Relaxed surfaces of Sc8Te (I4/mmm)

Miller indices refer to the conventional cell with roughly a = 9.8 Å, c = 4.3 Å. A slab's termination, or an adsorbate's site, needn't be the most stable one. Unless it was free, the lattice is the bulk crystal's, which may come from another functional.

A (110) slab with Sc2Te beyond the crystal's formula (Sc18Te3), relaxed in PBEsol:
21
Lattice="4.3376 0 0 2.1688 6.8864 0 0 0 28.6729" pbc="T T F"
Sc 4.338 2.17 7.443
Sc 2.169 4.717 7.443
Te 2.169 0 7.595
Sc 0 0 9.736
Sc 2.169 2.354 9.672
Sc 4.338 4.532 9.672
Sc 4.338 2.304 12.017
Sc 2.169 4.583 12.017
Sc 2.169 0 12.093
Te 0 0 14.336
Sc 2.169 2.271 14.336
Sc 4.338 4.615 14.336
Sc 2.169 0 16.58
Sc 4.338 2.304 16.656
Sc 2.169 4.583 16.656
Sc 0 0 18.937
Sc 2.169 2.354 19.001
Sc 4.338 4.532 19.001
Te 2.169 0 21.077
Sc 4.338 2.17 21.23
Sc 2.169 4.717 21.23
